Relaxed crystal structures

ErAgSn (P63mc), relaxed in r2SCAN:
{"group": "P6_3mc", "cell": {"a": 4.673, "c": 7.358}, "sites": [["Er", "2a", 0, 0, 0], ["Ag", "2b", "1/3", "2/3", 0.1802], ["Sn", "2b", "1/3", "2/3", 0.7794]]}

ErCuGe (P63mc), relaxed in r2SCAN:
{"group": "P6_3mc", "cell": {"a": 4.21, "c": 7.104}, "sites": [["Er", "2a", 0, 0, 0], ["Cu", "2b", "1/3", "2/3", 0.2109], ["Ge", "2b", "1/3", "2/3", 0.7761]]}

ErPdSb (P63mc), relaxed in r2SCAN:
{"group": "P6_3mc", "cell": {"a": 4.544, "c": 7.382}, "sites": [["Er", "2a", 0, 0, 0], ["Pd", "2b", "1/3", "2/3", 0.1584], ["Sb", "2b", "1/3", "2/3", 0.772]]}

ErNiSn (P63mc), relaxed in r2SCAN:
{"group": "P6_3mc", "cell": {"a": 4.434, "c": 7.068}, "sites": [["Er", "2a", 0, 0, 0], ["Ni", "2b", "1/3", "2/3", 0.1827], ["Sn", "2b", "1/3", "2/3", 0.7649]]}

ErZnGa (P63mc), relaxed in r2SCAN:
{"group": "P6_3mc", "cell": {"a": 4.351, "c": 7.054}, "sites": [["Er", "2a", 0, 0, 0], ["Zn", "2b", "1/3", "2/3", 0.2099], ["Ga", "2b", "1/3", "2/3", 0.7845]]}

ErZnAl (P63mc), relaxed in r2SCAN:
{"group": "P6_3mc", "cell": {"a": 4.424, "c": 7.058}, "sites": [["Er", "2a", 0, 0, 0], ["Zn", "2b", "1/3", "2/3", 0.2036], ["Al", "2b", "1/3", "2/3", 0.775]]}

ErBeAl (P63mc), relaxed in r2SCAN:
{"group": "P6_3mc", "cell": {"a": 4.258, "c": 7.016}, "sites": [["Er", "2a", 0, 0, 0], ["Be", "2b", "1/3", "2/3", 0.2043], ["Al", "2b", "1/3", "2/3", 0.7685]]}

ErZnIn (P63mc), relaxed in r2SCAN:
{"group": "P6_3mc", "cell": {"a": 4.586, "c": 7.224}, "sites": [["Er", "2a", 0, 0, 0], ["Zn", "2b", "1/3", "2/3", 0.1899], ["In", "2b", "1/3", "2/3", 0.7763]]}
